Relaxed surfaces of YWN3 (C2/c)

Miller indices refer to the conventional cell with roughly a = 11.0 Å, b = 9.5 Å, c = 6.2 Å, beta = 111.1°. A slab's termination, or an adsorbate's site, needn't be the most stable one. Unless it was free, the lattice is the bulk crystal's, which may come from another functional.

A (22-1) slab (72 N, 24 W and 24 Y atoms), relaxed in r2SCAN:
120
Lattice="7.2608 0 0 -2.3552 12.3734 0 0 0 34.9038" pbc="T T F"
N 1.4 8.174 7.817
N 4.891 8.951 7.967
N 4.136 1.967 8.409
N 3.222 5.763 8.595
N -0.415 11.229 8.557
N -0.126 1.88 8.672
Y 1.542 10.154 8.862
Y 1.999 1.056 8.983
W 5.206 10.351 8.989
N 3.483 11.58 9.022
W 3.712 3.922 9.05
W 1.77 7.018 9.076
W 5.625 1.077 9.239
Y 5.196 7.265 9.522
Y 0.068 3.975 9.623
N 0.143 6.245 9.647
N 2.271 3.343 9.979
N 5.089 4.173 10.115
N 2.245 8.356 10.378
N -1.701 9.384 10.503
N 1.71 0.879 11.191
N 5.475 1.332 11.153
N 1.34 10.993 11.696
N 0.119 3.742 11.883
N 5.217 6.722 11.902
W 1.863 9.2 12.049
N 2.463 5.503 12.09
Y 0.26 6.096 12.201
Y 2.271 3.025 12.281
W 5.922 2.725 12.389
W -0.075 12.122 12.434
Y 5.536 8.919 12.678
W 4.049 5.653 12.872
Y 3.495 11.906 12.924
N 0.606 8.248 13.006
N 3.345 9.469 13.005
N 4.488 3.814 13.087
N -1.528 11.248 13.15
N 2.956 1.017 13.664
N 6.469 1.702 13.74
N -0.016 5.777 14.442
N 3.715 6.337 14.637
N 1.997 3.562 15.066
N -1.529 8.639 15.127
Y 0.682 7.956 15.339
N 0.822 10.407 15.342
N 3.542 11.634 15.27
W 2.545 1.773 15.383
Y -1.394 10.945 15.541
W 0.574 4.716 15.739
W 4.32 7.675 15.809
Y 6.26 1.456 16.023
Y 4.201 4.463 16.23
W 2.351 10.594 16.233
N 1.318 0.775 16.33
N 4.053 2.014 16.301
N 2.853 8.784 16.424
N 6.413 3.778 16.451
N 1.224 6.031 16.919
N 4.909 6.626 17.121
N -1.714 10.706 17.783
N 1.971 11.302 17.985
N 6.397 1.18 18.453
N 0.342 8.548 18.48
N 1.497 2.945 18.603
N 4.232 4.184 18.574
Y 1.348 0.496 18.673
W 0.844 6.738 18.671
Y 6.551 3.503 18.881
W -1.125 9.657 19.094
W 4.976 0.242 19.165
Y 4.589 6.387 19.362
W 3.005 3.186 19.521
N -0.347 5.698 19.634
N 2.372 6.925 19.562
Y 2.513 9.376 19.564
N 3.553 1.397 19.838
N 4.723 8.693 19.776
N -0.521 10.995 20.267
N 3.211 11.555 20.462
N 6.342 3.257 21.164
N 2.594 3.942 21.24
N 1.062 1.144 21.817
N 4.723 6.084 21.753
N -0.15 7.863 21.898
N 2.589 9.085 21.897
Y -0.3 5.426 21.98
W -0.854 11.679 22.032
Y 4.92 8.414 22.225
W -0.372 2.234 22.515
W 3.269 5.21 22.47
Y 3.279 1.934 22.623
Y 2.934 11.236 22.703
N 0.731 11.829 22.813
W 1.331 8.132 22.855
N 5.431 1.217 23.02
N 5.238 10.61 23.002
N 1.855 6.339 23.207
N 3.84 4.08 23.713
N 0.075 3.627 23.751
N 4.896 7.948 24.401
N 0.95 8.976 24.526
N 0.461 0.785 24.789
N 3.279 1.616 24.925
Y 5.482 0.984 25.28
N 3.052 11.087 25.257
Y 5.259 10.067 25.381
W -0.075 3.882 25.665
W 1.424 10.314 25.828
W 1.838 1.037 25.854
Y 3.551 3.903 25.92
N -0.288 5.753 25.882
W 5.25 6.981 25.914
Y 1.652 7.178 26.042
N 5.676 3.079 26.232
N 3.61 6.103 26.347
N -0.027 11.569 26.309
N 1.414 2.992 26.495
N 5.565 8.381 26.936
N 1.795 9.158 27.087

A (11-2) slab (48 N, 16 W and 16 Y atoms), relaxed in r2SCAN with the first 28 atoms held:
80
Lattice="7.2608 0 0 0.4222 14.1391 0 0 0 26.7189" pbc="T T F"
N 0.699 7.763 11.309
W 1.882 9.183 11.397
Y 5.636 8.438 11.619
N 1.908 14.111 11.637
Y 6.531 0.199 12.147
N 3.42 8.666 12.129
W 3.446 13.594 12.368
N 4.207 0.875 12.457
N 1.159 3.449 12.635
N 1.383 10.504 12.642
Y 0.75 5.928 12.751
W 4.358 5.337 12.904
N 5.777 6.508 13.105
N 4.896 3.66 13.163
N 5.745 9.722 13.614
N 6.626 12.57 13.556
W 7.164 10.893 13.815
Y 3.511 10.302 13.967
N 2.878 5.726 14.077
N 3.102 12.781 14.084
N 6.893 1.216 14.262
W 0.815 2.636 14.35
Y 4.569 1.891 14.572
N 0.841 7.564 14.59
N 2.353 2.119 15.082
Y 5.886 7.792 15.1
W 2.38 7.047 15.322
N 3.562 8.467 15.41
N 3.316 9.235 7.074
N 0.3 8.643 7.695
N 1.254 1.886 7.762
Y 5.407 9.43 8.023
N 3.541 4.552 8.229
W 2.048 8.875 8.245
N 4.901 11.743 8.272
W 2.804 2.668 8.356
N 4.304 1.652 8.52
Y 6.49 1.007 8.599
N 2.375 7.139 9.005
Y 7.413 6.662 9.169
N 5.24 7.16 9.23
W 3.8 5.999 9.336
N 2.137 10.128 9.745
W 5.54 11.895 9.899
N 7.045 13.141 9.884
Y 1.963 12.374 9.952
N 2.362 2.81 10.164
N 6.007 10.158 10.193
N 0.167 4.896 10.514
N 6.528 2.015 10.604
W 0.683 3.221 10.884
Y 4.395 2.747 11.06
N 3.783 5.273 11.12
N 4.016 12.345 11.116
N 0.246 3.885 15.603
N 0.478 10.957 15.599
Y 7.127 13.483 15.659
W 3.578 13.009 15.835
N 4.571 0.076 16.115
N 4.094 11.334 16.205
N 5.515 6.072 16.526
N 1.899 13.42 16.555
N 4.477 3.089 16.835
Y 2.299 3.856 16.767
W 5.982 4.335 16.819
N 2.125 6.102 16.974
W 0.461 10.231 17.383
N 6.282 9.07 17.488
Y 4.109 9.568 17.55
N 1.886 9.091 17.714
Y 4.609 1.084 18.12
N 6.796 0.438 18.199
N 6.621 4.487 18.447
W 1.457 13.562 18.363
W 2.214 7.355 18.473
N 0.72 11.679 18.49
Y 6.115 6.8 18.696
N 2.585 0.205 18.957
N 3.961 7.587 19.024
N 0.945 6.995 19.645

A (31-3) slab (72 N, 24 W and 24 Y atoms), relaxed in r2SCAN with the first 42 atoms held:
120
Lattice="10.4948 0 0 -4.5776 14.5488 0 0 0 27.1454" pbc="T T F"
N 0.785 10.116 11.553
N 3.234 12.258 11.621
N 5.353 1.52 11.784
Y 1.675 2.422 11.906
W -1.013 10.375 11.904
N 6.033 7.513 12.11
N -1.814 8.819 12.225
N 3.433 8.972 12.192
N 8.491 1.649 12.387
W 4.234 7.42 12.537
Y 2.344 14.234 12.492
W -0.216 5.68 12.623
Y -2.903 13.415 12.668
N 6.023 11.451 12.773
N 5.833 4.281 12.934
N 0.586 4.128 12.967
N 8.481 5.587 13.05
W 5.032 2.725 13.255
Y 2.344 10.678 13.254
N -1.334 11.58 13.375
N 0.785 0.842 13.539
N 3.234 2.984 13.607
N 0.776 6.795 13.77
W 9.482 1.101 13.89
Y 7.592 7.697 13.892
N 1.455 12.788 14.096
N 4.103 14.093 14.211
N -1.144 14.247 14.178
N 3.913 6.924 14.372
Y 2.344 4.96 14.478
W -0.343 12.695 14.523
W 5.702 10.954 14.608
Y 7.592 4.141 14.653
N 6.023 2.177 14.759
N 1.256 9.556 14.92
N 6.503 9.403 14.953
N 3.903 10.861 15.035
Y 2.344 1.404 15.239
W 0.454 7.999 15.241
N 9.16 2.306 15.361
N 6.703 6.116 15.524
N -1.344 8.259 15.592
N -4.381 14.119 7.845
N 5.139 8.684 7.933
N -2.832 11.133 7.935
N -0.895 5.796 8.01
Y 6.051 6.749 7.969
N 3.872 12.063 8.425
N -0.248 12.024 8.541
W 4.236 10.112 8.663
W -1.33 10.593 8.689
N -0.659 8.725 8.795
N 2.271 6.07 8.876
Y -2.562 13.32 8.896
W 4.806 13.677 8.922
N 4.564 0.838 9.093
Y 0.621 4.51 9.089
N 2.603 9.602 9.162
N 5.243 5.15 9.297
W -1.17 7.002 9.27
N 8.327 0.606 9.486
Y 5.411 2.796 9.61
N 7.469 7.048 9.594
Y 1.658 11.78 9.751
W 3.466 5.284 9.957
N 7.536 3.438 10.177
N 2.902 3.57 10.203
N -0.056 2.706 10.289
N 5.135 10.222 10.318
N 5.927 13.159 10.414
W 8.741 2.12 10.531
N -2.066 10.979 10.496
Y 1.746 8.131 10.607
Y 6.973 9.017 10.621
N -0.091 6.221 10.724
W 4.308 0.231 10.764
N 2.446 0.052 10.994
N 0.7 13.291 11.115
Y 6.946 5.417 11.235
W 4.97 11.789 11.29
N 3.164 6.286 11.555
N -3.723 12.089 15.59
W 4.966 6.586 15.855
Y 2.99 12.958 15.91
N -1.259 5.083 16.03
N 1.573 3.774 16.151
W -0.289 3.595 16.381
N -0.467 12.154 16.421
Y 2.964 9.358 16.524
Y -2.305 10.244 16.538
W 5.773 1.706 16.614
N 1.508 7.395 16.65
N 4.009 5.216 16.732
N 4.801 8.153 16.828
N 1.117 0.256 16.942
N 4.075 1.121 16.856
N 6.978 0.388 16.968
W -4.025 13.091 17.189
Y 8.278 6.594 17.395
Y 9.103 1.03 17.535
N 2.467 11.327 17.552
N 6.187 3.22 17.659
N 4.694 13.225 17.848
W 0.611 11.373 17.875
N 7.334 8.773 17.984
N -0.545 2.988 18.052
Y -1.18 13.865 18.056
W 5.13 4.698 18.223
Y 2.003 5.055 18.249
N -2.83 12.305 18.27
N 0.1 9.649 18.351
W 0.771 7.782 18.457
W 5.7 8.263 18.482
N -0.311 6.35 18.605
N 6.064 6.312 18.72
N 0.336 12.578 19.136
N 2.273 7.242 19.21
N 4.797 9.69 19.212
Y 3.886 11.626 19.177
N 3.822 4.256 19.3

A (132) slab (72 N, 24 W and 24 Y atoms), relaxed in r2SCAN:
120
Lattice="10.7921 0 0 -1.0187 14.1087 0 0 0 28.5761" pbc="T T F"
N 7.249 5.102 8.073
W 8.674 3.947 8.229
N 4.924 7.303 8.349
N 6.819 11.166 8.809
N 8.086 2.382 8.904
Y 8.021 9.278 9.083
W 6.092 6.175 9.158
N 9.946 4.64 9.278
N 2.451 6.332 9.431
N 3.146 13.319 9.468
W 3.38 7.796 9.588
N 10.012 8.375 9.589
Y 0.989 12.963 9.733
N -0.33 11.227 9.854
N 7.273 7.292 10.001
Y 9.162 0.569 10.066
N 2.148 9.273 10.133
N 2.202 2.481 10.197
Y 1.416 4.592 10.356
N 5.372 4.864 10.367
W 0.269 9.587 10.424
W 6.547 11.398 10.551
Y 6.262 2.508 10.721
N 0.445 0.057 10.767
Y 9.338 6.495 10.818
W 3.705 13 11.109
N 4.295 7.759 11.151
N 7.505 9.963 11.17
N 4.716 11.391 11.189
N 7.515 12.9 11.175
W 1.296 1.653 11.498
N 0.648 6.484 11.645
N 8.167 1.742 11.672
N 5.579 0.447 11.763
N 8.353 4.671 11.885
N 2.032 12.527 11.944
Y 6.407 8.086 12.026
N 0.165 3.079 12.123
Y 9.477 12.122 12.121
W 4.783 4.919 12.172
Y 3.291 9.657 12.309
N -0.241 9.813 12.256
N 2.864 4.914 12.431
W 9.071 3.153 12.466
N 5.34 3.286 12.639
N 8.541 7.476 12.906
N 2.338 1.412 12.958
W 1.69 6.249 13.067
Y 6.492 13.921 13.051
N 5.751 6.093 13.209
W 9.343 9.042 13.515
Y 4.493 1.396 13.648
N 8.701 14.014 13.561
N 2.556 7.761 13.695
N 5.302 9.302 13.696
W 1.828 12.334 13.886
Y 7.811 5.635 14.159
N 8.189 10.427 14.185
N 2.393 10.686 14.222
N 8.665 3.32 14.279
N 0.52 5.367 14.297
Y 1.374 3.053 14.417
N 5.773 12.11 14.354
N -0.023 12.369 14.391
W 6.338 10.461 14.69
N 6.629 0.926 14.881
Y 4.692 7.291 14.928
N 2.864 13.494 14.88
N -0.535 8.782 15.015
W 9.615 13.754 15.061
N 3.434 2.594 15.367
W 7.495 2.438 15.509
Y 1.675 8.875 15.525
N 6.846 7.275 15.618
N 0.644 1.211 15.671
N 3.845 5.402 15.937
N 6.32 3.773 16.145
W 0.114 5.534 16.11
N 8.407 12.982 16.32
Y 4.875 13.139 16.267
W 4.402 3.768 16.404
N 9.02 5.608 16.453
Y 9.481 10.674 16.456
Y 2.778 0.601 16.551
N 6.134 10.268 16.632
N 0.831 4.016 16.691
N 3.606 8.24 16.813
N 8.537 2.203 16.931
N 1.018 6.945 16.904
W 7.889 7.034 17.079
N 4.889 0.928 17.425
N 0.651 9.895 17.401
N 3.45 11.405 17.387
N 0.661 12.833 17.406
W 4.461 9.796 17.467
Y -0.153 2.193 17.758
N 8.74 8.63 17.809
Y 2.923 6.179 17.855
W 1.619 11.398 18.025
N 3.813 3.823 18.209
Y 7.769 4.096 18.22
W 7.898 13.208 18.152
N 6.983 6.206 18.38
N 6.018 13.523 18.443
Y 0.023 8.118 18.51
N 1.912 1.395 18.575
N 8.496 11.569 18.722
Y 7.177 9.833 18.843
N 9.965 0.312 18.987
W 5.805 0.891 18.988
N 6.734 2.355 19.145
N 5.02 9.477 19.108
N 10.031 4.047 19.298
W 3.093 2.512 19.418
Y 0.145 13.518 19.493
N 1.098 6.306 19.672
N 1.347 11.63 19.767
N 4.261 1.384 20.228
W 0.511 4.74 20.347
N 1.936 3.585 20.503

A (100) slab (36 N, 12 W and 12 Y atoms), relaxed in r2SCAN:
60
Lattice="6.2373 0 0 0 9.4843 0 0 0 30.6749" pbc="T T F"
Y 1.586 0.796 8.064
N 2.567 8.483 8.802
N 5.922 0.949 8.908
Y 2.132 6.316 8.887
N 6.118 6.631 8.87
N 3.836 4.694 9.208
N 0.996 4.212 9.444
N 2.764 1.744 9.532
W 5.621 5.213 9.787
W 2.607 3.463 10.028
W 2.698 8.731 10.633
W 5.818 0.822 10.706
N 2.444 6.993 11.118
N 4.346 9.325 11.402
N 5.533 2.428 11.489
N 1.159 9.469 11.453
N 5.618 5.707 11.579
N 2.619 3.594 11.848
Y 3.569 5.584 12.726
Y 0.35 7.524 12.69
Y 0.469 3.86 12.79
Y 3.705 1.876 12.97
N 4.658 3.768 13.928
N 1.489 5.853 13.866
N 4.694 6.993 14.118
N 5.942 0.006 14.241
N 1.575 2.414 14.222
N 2.892 9.409 14.297
W 1.335 0.8 14.919
W 4.474 8.556 14.956
W 1.501 5.67 15.719
W 4.64 3.942 15.756
N 0.033 4.736 16.434
N 3.083 4.817 16.377
N 4.4 2.328 16.453
N 1.281 7.234 16.557
N 1.316 0.974 16.746
N 4.486 8.373 16.809
Y 2.27 2.866 17.705
Y 5.505 0.882 17.885
Y 2.406 8.642 17.949
Y 5.625 6.702 17.985
N 3.355 1.149 18.827
N 0.357 8.519 19.096
N 0.441 2.314 19.186
N 4.816 4.758 19.222
N 1.629 4.901 19.273
N 3.531 7.233 19.557
W 0.156 3.92 19.969
W 3.277 5.495 20.042
W 3.368 1.279 20.647
W 0.354 9.013 20.888
N 3.211 2.999 21.143
N 4.979 0.53 21.231
N 2.139 0.048 21.467
N 0.053 3.793 21.767
N 6.094 7.595 21.805
Y 3.843 7.91 21.788
N 3.408 5.744 21.873
Y 4.388 3.946 22.611

A (001) slab (24 N, 8 W and 8 Y atoms), relaxed in r2SCAN:
40
Lattice="7.2608 0 0 -1.0665 7.1821 0 0 0 27.5835" pbc="T T F"
N 3.675 2.994 8.157
N 6.924 2.039 9.046
N 0.719 7.1 8.983
N 5.413 5.695 9.075
Y 3.75 1.011 9.322
Y 0.331 4.522 9.306
W 0.083 0.306 9.437
W 4.054 4.227 9.376
N 2.491 5.017 9.855
N 4.387 2.938 10.785
N 0 0.421 11.366
N 3.385 0.413 11.585
N 0.116 4.626 11.607
Y 2.432 5.307 12.189
W 3.77 2.033 12.279
W 6.278 5.988 12.337
Y 0.058 2.454 12.499
N 4.641 5.399 12.759
N 2.284 2.881 12.966
N 5.197 1.889 13.545
N -0.486 6.573 14.039
N 2.427 5.581 14.618
N 0.069 3.062 14.825
Y 4.652 6.007 15.085
W 5.693 2.474 15.247
W 0.94 6.428 15.305
Y 2.278 3.155 15.395
N 2.392 0.866 15.999
N 4.595 3.835 15.977
N 5.777 0.859 16.218
N 0.323 5.524 16.799
N 2.219 3.444 17.729
W 5.694 0.974 18.147
W 0.657 4.235 18.208
Y 2.027 0.269 18.262
Y 4.38 3.94 18.277
N 6.558 2.767 18.508
N 5.047 6.423 18.537
N 3.991 1.362 18.601
N 1.035 5.468 19.426

A (111) slab (36 N, 12 W and 12 Y atoms), relaxed in r2SCAN:
60
Lattice="7.2608 0 0 -2.7774 10.4285 0 0 0 27.0817" pbc="T T F"
W 0.528 8.111 7.462
N 2.147 8.783 7.529
N -0.923 3.85 7.964
N 0.613 6.369 7.97
Y 4.254 9.066 8.389
N -0.608 9.018 8.585
W 0.172 4.773 8.973
N -0.086 0.676 9.083
N 4.194 1.79 9.306
Y 4.408 4.005 9.325
N 1.714 3.714 9.694
Y 2.1 0.893 9.81
N 4.072 7.718 10.086
W 5.714 1.128 10.17
N -1.025 5.268 10.254
Y -0.892 7.591 10.78
N 1.314 7.32 11.274
N 2.453 10.09 11.275
N 6.19 2.33 11.428
W 2.848 8.227 11.378
N -1.138 9.766 11.525
W 2.164 3.742 11.556
N 3.79 4.466 11.568
N 2.446 1.928 12.069
Y 5.94 4.398 12.396
N 1.051 4.507 12.82
W 2.04 0.337 12.955
N -1.031 6.789 13.006
N 3.303 7.837 13.175
Y 5.642 0.8 13.41
Y 1.197 6.659 13.672
N 0.759 10.05 13.907
N 0.609 0.67 14.075
W 4.799 7.122 14.127
N 5.787 2.952 14.262
Y 0.898 3.06 14.686
N 4.392 5.531 15.012
N 3.049 2.993 15.514
W 4.675 3.717 15.526
N -2.061 8.122 15.557
N 0.649 5.129 15.653
W 1.213 9.661 15.704
N 5.525 0.139 15.808
N 1.608 7.797 15.806
Y -2.308 10.297 16.301
N 0.602 2.191 16.828
W 1.125 6.331 16.912
N -0.011 10.17 16.995
Y 4.738 6.566 17.271
N 5.124 3.745 17.388
Y 2.431 3.453 17.757
N 2.645 5.669 17.776
N -0.337 6.783 17.999
W -0.594 2.686 18.108
N 4.669 8.869 18.497
Y -0.193 8.821 18.692
N 6.225 1.09 19.112
N 0.501 3.609 19.118
N 1.915 9.105 19.553
W 3.533 9.776 19.62

A (011) slab (60 N, 20 W and 20 Y atoms), relaxed in r2SCAN:
100
Lattice="10.9967 0 0 -2.2593 11.1243 0 0 0 27.5605" pbc="T T F"
W 7.14 7.809 7.923
N 0.786 7.359 7.988
N 6.324 6.242 8.058
N 7.855 0.835 8.157
W 2.368 8.092 8.154
Y 6.397 2.417 8.295
N 8.713 7.729 8.757
N 6.123 9.117 8.755
N 1.228 4.207 8.937
N 4.503 1.583 8.952
Y 0.172 2.113 8.966
N 1.839 0.162 9.051
N 9.276 3.809 9.19
N 2.283 9.628 9.194
N 3.301 7.069 9.265
Y -0.582 6.089 9.368
W 6.115 10.895 9.49
W 3.567 0.156 9.59
Y 4.897 5.524 9.741
N 10.016 0.372 10.049
N 6.345 3.57 10.125
Y -1.706 9.61 10.315
W 8.146 4.001 10.62
W 1.661 4.093 10.672
N -0.13 8.016 10.817
N 4.862 10.942 10.941
N 1.027 2.428 10.991
Y 3.751 8.684 11.033
N 3.513 4.248 11.096
N 8.287 5.758 11.354
N 3.702 0.398 11.469
N 0.411 5.35 11.456
N 5.276 6.882 11.46
Y 4.916 2.471 11.583
N 7.658 8.697 11.702
N 8.691 2.977 12
W 7.053 7.062 12.043
Y 10.391 1.44 12.175
W 0.549 7.071 12.162
N 2.331 7.508 12.469
N -1.376 10.666 12.525
W 5.004 11.081 12.841
W 2.563 0.138 13.004
Y 3.806 5.598 13.016
N 4.324 9.494 13.27
N 5.416 4.027 13.39
N 8.972 0.101 13.518
N 6.109 1.338 13.496
Y 9.274 4.715 13.601
N -0.678 7.128 13.648
N 7.156 7.035 13.913
N -0.235 2.938 14.042
Y 8.201 9.447 13.96
N 2.629 1.7 14.064
N 1.062 10.135 14.171
N 2.154 4.669 14.291
Y 2.672 8.564 14.544
W 6.175 2.901 14.556
W 1.474 3.081 14.72
N 7.854 3.497 15.035
N 4.147 6.654 15.091
Y 9.343 1.598 15.385
W 5.929 7.092 15.399
W -0.575 7.1 15.518
N 0.047 0.062 15.561
N 9.817 5.466 15.859
Y 3.821 0.568 15.978
N 5.035 2.641 16.091
N 1.202 7.281 16.1
N 6.067 8.813 16.105
N 9.188 8.405 16.206
Y 2.727 5.478 16.527
N 2.965 9.915 16.465
N 7.711 0.61 16.569
N 1.616 3.221 16.619
N 6.608 6.147 16.743
W 4.817 10.07 16.889
W -1.668 10.162 16.941
Y 8.184 4.552 17.245
N 0.133 10.592 17.436
N 9.718 2.666 17.512
Y 1.581 8.639 17.819
W 5.17 2.882 17.971
W 0.363 3.268 18.07
Y 7.06 8.074 18.193
N 3.177 7.094 18.295
N 4.195 4.535 18.367
N 8.199 10.354 18.37
N 6.898 2.876 18.51
Y 8.565 0.926 18.594
N 4.234 1.455 18.609
N 5.25 9.956 18.624
N 0.355 5.046 18.806
N 8.762 6.433 18.803
Y 2.34 0.622 19.265
N 0.882 2.204 19.403
W 4.11 6.07 19.407
N 0.154 7.921 19.502
W -0.662 6.353 19.637
N 5.692 6.803 19.572
